Relaxed structures from a DFT study of gaseous AuI2; name: gold diiodide

They can include metastable forms and fragments. An ion may have rearranged or come apart. Learned potentials proposed many of the starting structures.

The neutral form of AuI2 (1 Au and 2 I atoms, doublet), relaxed in ωB97X-D3(BJ):
3
pbc="F F F"
Au 0 0 0
I -1.147 1.397 1.703
I 1.147 -1.397 -1.704

The cation of AuI2 (1 Au and 2 I atoms, charge +1, triplet), relaxed in ωB97X-D3(BJ):
3
pbc="F F F"
Au -0.009 -0.002 -0.005
I -1.15 1.438 1.728
I 1.159 -1.437 -1.723

The anion of AuI2 (1 Au and 2 I atoms, charge -1, singlet), relaxed in ωB97X-D3(BJ):
3
pbc="F F F"
Au 0 0 0
I -1.189 1.437 1.752
I 1.188 -1.438 -1.752
